Relaxed surfaces of BiBeLiGe14 (F-43m)

Miller indices refer to the conventional cell with roughly a = 11.5 Å. A slab's termination, or an adsorbate's site, needn't be the most stable one. Unless it was free, the lattice is the bulk crystal's, which may come from another functional.

A (100) slab (2 Be, 2 Bi, 28 Ge and 2 Li atoms), relaxed in r2SCAN with the first 17 atoms held:
34
Lattice="8.1168 0 0 0 8.1168 0 0 0 24.6941" pbc="T T F"
Li 4.058 0 10.163
Ge 2.074 1.984 10.163
Ge 6.043 1.984 10.163
Ge 2.074 6.132 10.163
Ge 6.043 6.132 10.163
Ge 1.867 4.058 11.483
Ge 6.25 4.058 11.483
Ge 1.85 0 11.725
Ge 6.267 0 11.725
Be 0 0 13.033
Ge 4.058 0 12.969
Bi 4.058 4.058 13.033
Ge 0 4.058 13.096
Ge 0 1.85 14.341
Ge 0 6.267 14.341
Ge 4.058 1.867 14.583
Ge 4.058 6.25 14.583
Bi 7.434 0 6.983
Ge 4.526 0 7.255
Ge 7.173 4.058 7.931
Be 4.872 4.058 8.05
Ge 4.056 2.082 8.599
Ge 4.056 6.035 8.599
Ge 0.003 1.979 8.755
Ge 0.003 6.138 8.755
Ge 2.004 2.151 15.937
Ge 6.112 2.161 15.93
Ge 2.004 5.965 15.937
Ge 6.112 5.955 15.93
Li 0.004 4.058 16.282
Ge 2.824 0 16.8
Ge 5.306 0 16.789
Ge 2.697 4.058 17.482
Ge 5.421 4.058 17.493

A (111) slab (4 Be, 4 Bi, 56 Ge and 4 Li atoms), relaxed in r2SCAN with the first 26 atoms held:
68
Lattice="8.1168 0 0 0 14.0587 0 0 0 27.7147" pbc="T T F"
Bi 0 0 12.201
Ge 1.984 3.541 12.237
Ge 6.132 3.541 12.237
Ge 0 6.978 12.237
Bi 4.058 7.029 12.201
Ge 2.074 10.57 12.237
Ge 6.043 10.57 12.237
Ge 4.058 14.007 12.237
Li 0 4.686 13.857
Li 4.058 11.716 13.857
Ge 4.058 0.207 14.759
Ge 2.208 3.411 14.759
Ge 5.909 3.411 14.759
Ge 0 7.236 14.759
Ge 1.85 10.441 14.759
Ge 6.267 10.441 14.759
Ge 0 0 14.885
Ge 4.058 7.029 14.885
Be 4.058 2.343 15.514
Ge 0 2.395 15.478
Ge 1.984 5.832 15.478
Ge 6.132 5.832 15.478
Be 0 9.372 15.514
Ge 4.058 9.424 15.478
Ge 2.074 12.861 15.478
Ge 6.043 12.861 15.478
Li 4.058 7.016 7.505
Ge 4.058 2.327 7.591
Ge 0 9.392 7.582
Ge 4.058 9.517 8.53
Ge 0 2.468 8.634
Ge 1.905 5.782 8.571
Ge 6.212 5.782 8.571
Ge 2.14 12.83 8.617
Ge 5.977 12.83 8.617
Ge 2.112 1.22 8.8
Ge 6.004 1.22 8.8
Ge 4.058 4.563 8.786
Be 0 4.683 8.829
Ge 1.934 8.259 8.769
Ge 6.183 8.259 8.769
Ge 0 11.634 8.784
Be 4.058 11.718 8.797
Ge 0 4.678 11.147
Ge 4.058 11.727 11.129
Ge 2.204 1.274 11.299
Ge 5.913 1.274 11.299
Ge 4.058 4.499 11.294
Ge 1.863 8.296 11.284
Ge 6.254 8.296 11.284
Ge 0 11.51 11.286
Ge 0 9.404 17.745
Ge 4.058 2.34 17.877
Ge 0 2.362 17.962
Ge 1.998 6.021 17.973
Ge 6.119 6.021 17.973
Ge 4.058 9.284 17.967
Ge 1.936 12.757 17.965
Ge 6.181 12.757 17.965
Ge 2.035 1.101 18.437
Ge 6.082 1.101 18.437
Ge 4.058 4.741 18.356
Ge 1.984 8.304 18.917
Ge 6.133 8.304 18.917
Ge 0 11.62 19.002
Bi 0 4.718 19.331
Bi 4.058 11.679 19.305
Li 0 9.335 20.409

A (311) slab (3 Be, 3 Bi, 42 Ge and 3 Li atoms), relaxed in r2SCAN with the first 17 atoms held:
51
Lattice="8.1168 0 0 -4.0584 13.4602 0 0 0 23.9969" pbc="T T F"
Ge 2.074 0.571 10.691
Ge 6.043 0.571 10.691
Bi 0 7.342 10.71
Ge 4.058 7.315 10.768
Ge 4.058 4.787 10.952
Ge 0 4.699 11.177
Ge -2.208 11.571 11.257
Ge 2.208 11.571 11.257
Ge 0 11.04 12.383
Be 4.058 11.013 12.441
Ge 2.074 4.323 12.46
Ge 6.043 4.323 12.46
Ge 1.867 1.884 12.769
Ge 6.25 1.884 12.769
Ge 4.058 8.781 12.835
Ge 0 8.664 13.047
Li 4.058 6.118 13.306
Bi 7.494 0.172 6.939
Ge -1.339 6.687 7.298
Ge 1.346 6.657 7.263
Ge 0.088 10.855 7.394
Ge 0.743 13.205 7.665
Ge 4.039 11.287 8.109
Ge 2.132 4.609 8.29
Ge 6.006 4.634 8.292
Ge 0.002 3.574 8.942
Be 4.078 3.67 8.927
Ge 1.992 10.379 9.028
Ge -1.933 10.496 8.951
Ge 2.209 7.893 9.228
Ge -2.203 7.999 9.228
Ge 4.052 1.427 9.325
Ge -0.012 1.158 9.479
Li -0.029 12.191 9.958
Ge -2.087 7.887 14.208
Ge 2.079 7.961 14.181
Ge 0.029 1.194 14.258
Bi 4.036 1.438 14.351
Ge 4.064 12.079 14.435
Ge 1.821 5.516 14.68
Ge -0.002 12.038 14.665
Ge 6.14 5.363 14.779
Be -0.022 4.468 15.407
Ge 3.889 4.418 15.54
Ge -1.269 9.607 15.812
Ge 1.259 9.625 15.824
Ge -2.073 11.884 16.063
Ge 2.076 11.903 16.062
Ge 0.399 2.521 16.361
Ge 2.953 2.429 16.738
Li 0 0.053 16.99

A (110) slab (3 Be, 3 Bi, 42 Ge and 3 Li atoms), relaxed in r2SCAN with the first 17 atoms held:
51
Lattice="8.1168 0 0 0 11.4789 0 0 0 24.785" pbc="T T F"
Bi 0 0 11.288
Ge 2.192 1.55 11.288
Ge 5.925 1.55 11.288
Be 0 5.739 11.288
Ge 4.058 5.803 11.288
Ge 1.85 7.048 11.288
Ge 6.267 7.048 11.288
Li 4.058 8.609 11.288
Ge 4.058 11.415 11.288
Ge 0 4.431 13.139
Ge 4.058 4.19 13.155
Ge 2.074 8.609 13.273
Ge 6.043 8.609 13.273
Ge 1.984 2.87 13.362
Ge 6.132 2.87 13.362
Ge 0 9.929 13.48
Ge 4.058 10.171 13.497
Li 0 2.886 6.276
Bi 4.058 5.359 6.764
Ge 0 5.418 7.079
Ge 2.117 1.477 7.178
Ge 6 1.477 7.178
Be 4.058 0.469 7.714
Ge 1.931 6.742 7.702
Ge 6.186 6.742 7.702
Ge 0 0.459 7.821
Ge 0 9.824 9.017
Ge 4.058 10.155 9.072
Ge 1.965 2.89 9.204
Ge 6.152 2.89 9.204
Ge 4.058 4.255 9.343
Ge 2.102 8.573 9.284
Ge 6.014 8.573 9.284
Ge 0 4.408 9.506
Be 4.058 0.094 15.298
Li 0 2.894 15.319
Ge 0 5.707 15.298
Ge 0 0.107 15.366
Ge 2.199 1.337 15.363
Ge 5.917 1.337 15.363
Ge 1.86 7.337 15.39
Ge 6.257 7.337 15.39
Bi 4.058 5.602 15.509
Ge 4.058 9.822 16.659
Ge 0 9.618 16.827
Ge 2.066 3.252 16.944
Ge 6.051 3.252 16.944
Ge 2.116 8.53 17.549
Ge 6.001 8.53 17.549
Ge 0 4.585 17.593
Ge 4.058 4.302 18.028

A (211) slab (5 Be, 5 Bi, 70 Ge and 5 Li atoms), relaxed in r2SCAN with the first 34 atoms held:
85
Lattice="8.1168 0 0 0 19.8821 0 0 0 25.3141" pbc="T T F"
Ge 1.984 6.591 10.925
Ge 6.132 6.591 10.925
Ge 1.867 14.149 10.858
Ge 6.25 14.149 10.858
Ge 2.074 16.605 10.977
Ge 6.043 16.605 10.977
Ge 2.208 4.069 11.055
Ge 5.909 4.069 11.055
Ge 0 10.696 11.916
Ge 4.058 1.048 12.123
Be 4.058 3.314 12.123
Ge 0 3.35 12.071
Ge 4.058 10.57 12.123
Bi 4.058 13.255 12.123
Li 4.058 18.225 12.123
Ge 0 13.218 12.175
Ge 0 0.895 12.311
Ge 2.192 7.522 13.201
Ge 5.925 7.522 13.201
Ge 1.984 9.978 13.32
Ge 6.132 9.978 13.32
Ge 2.074 19.845 13.269
Ge 6.043 19.845 13.269
Ge 1.85 17.324 13.398
Ge 6.267 17.324 13.398
Ge 4.058 4.069 14.259
Ge 4.058 16.605 14.414
Ge 0 3.943 14.466
Bi 0 6.627 14.466
Ge 4.058 6.591 14.518
Li 0 11.598 14.466
Ge 0 14.302 14.466
Be 0 16.568 14.466
Ge 4.058 14.149 14.654
Ge 8.111 13.825 7.049
Ge 0.068 3.988 7.184
Bi 3.442 6.803 7.186
Ge 4.067 14.198 7.215
Li 4.069 11.699 7.473
Ge 0.745 6.254 7.811
Ge 7.207 15.931 7.841
Ge 4.032 4.299 8.006
Be 4.908 16.097 7.995
Ge 2.221 0.699 8.208
Ge 5.835 0.806 8.176
Ge 6.05 13.34 8.517
Ge 2.036 13.395 8.475
Ge 6.166 3.29 8.636
Ge 1.993 3.171 8.682
Ge 6.332 10.914 9.115
Ge 1.898 10.99 9.101
Ge 4.056 17.41 9.598
Bi 8.064 0.072 9.653
Ge 0.007 7.635 9.738
Be 0.085 9.894 9.742
Ge 4.093 9.959 9.698
Ge 4.05 0.067 9.798
Ge 4.042 7.452 9.825
Ge 0.004 17.219 9.753
Li 8.079 4.845 9.864
Ge 2.025 0.802 15.639
Ge 6.087 0.802 15.637
Ge 2.038 3.304 15.634
Ge 6.079 3.306 15.639
Ge 2.006 13.299 15.679
Ge 6.111 13.296 15.676
Ge 2.102 10.764 15.753
Ge 6.012 10.763 15.752
Be 4.058 9.807 16.291
Ge 8.114 19.616 16.52
Ge 8.11 17.17 16.73
Ge 4.06 7.589 16.83
Ge 4.052 17.441 16.779
Ge 8.115 7.96 17.023
Ge 0 10.415 17.115
Ge 1.883 6.419 17.335
Ge 6.232 6.419 17.34
Bi 4.057 0.22 17.373
Ge 2.109 16.106 17.445
Ge 5.995 16.108 17.444
Li 4.058 4.465 17.478
Ge 1.312 4.138 17.95
Ge 6.796 4.135 17.959
Ge 2.705 13.854 18.063
Ge 5.398 13.854 18.057

A (100) slab (4 Be, 4 Bi, 56 Ge and 4 Li atoms), relaxed in r2SCAN:
68
Lattice="11.4789 0 0 0 11.4789 0 0 0 26.0658" pbc="T T F"
Bi 0.127 10.741 7.092
Ge 1.903 8.712 7.887
Be 4.818 0.315 8.142
Ge 3.443 2.093 8.064
Ge 4.423 4.308 8.443
Ge 10.587 4.848 8.503
Ge 7.688 7.659 8.455
Ge 4.118 9.768 8.646
Ge 1.272 1.229 8.752
Ge 9.684 9.596 8.818
Ge 1.021 6.657 9.013
Ge 6.766 0.991 9.075
Ge 11.452 2.913 10.041
Li 8.691 2.986 9.972
Ge 8.722 5.89 9.964
Ge 5.777 8.401 10.037
Ge 8.748 0.012 10.137
Ge 5.841 3.037 10.112
Ge 3.023 5.582 10.118
Ge 2.872 11.401 10.226
Ge 0.033 8.719 10.279
Li 2.8 8.414 10.418
Ge 7.209 9.934 11.42
Ge 4.291 1.587 11.479
Ge 1.676 4.021 11.471
Ge 7.212 4.564 11.603
Ge 10.001 7.249 11.568
Ge 10.236 1.385 11.682
Ge 4.502 6.937 11.694
Ge 1.354 10.145 11.879
Ge 8.676 2.945 12.879
Bi 0.114 5.642 13
Be 5.803 5.661 13.007
Ge 2.943 8.518 13.028
Ge 8.683 8.7 13.037
Be 0.064 0.079 13.059
Bi 5.853 0.097 13.066
Ge 2.937 2.795 13.187
Ge 7.093 7.073 14.187
Ge 4.496 4.354 14.384
Ge 10.241 10.281 14.372
Ge 1.472 1.176 14.462
Ge 4.262 9.97 14.498
Ge 7.415 1.719 14.595
Ge 10.03 4.152 14.587
Ge 1.469 7.284 14.646
Li 8.539 8.804 15.648
Ge 8.611 5.817 15.84
Ge 5.773 8.499 15.787
Ge 8.762 0.158 15.948
Ge 3.008 5.727 15.929
Ge 0.101 2.702 15.954
Ge 5.712 2.827 16.025
Ge 0.038 8.818 16.029
Li 2.952 2.754 16.094
Ge 2.983 11.329 16.102
Ge 1.027 4.749 16.991
Ge 6.76 10.562 17.052
Ge 3.945 7.622 17.247
Ge 7.012 4.511 17.314
Ge 9.858 7.45 17.42
Ge 4.848 0.892 17.563
Ge 10.163 1.431 17.623
Ge 1.948 9.559 17.611
Be 10.557 5.425 17.924
Ge 9.182 3.646 18.002
Ge 7.643 8.506 18.179
Bi 5.867 6.478 18.973
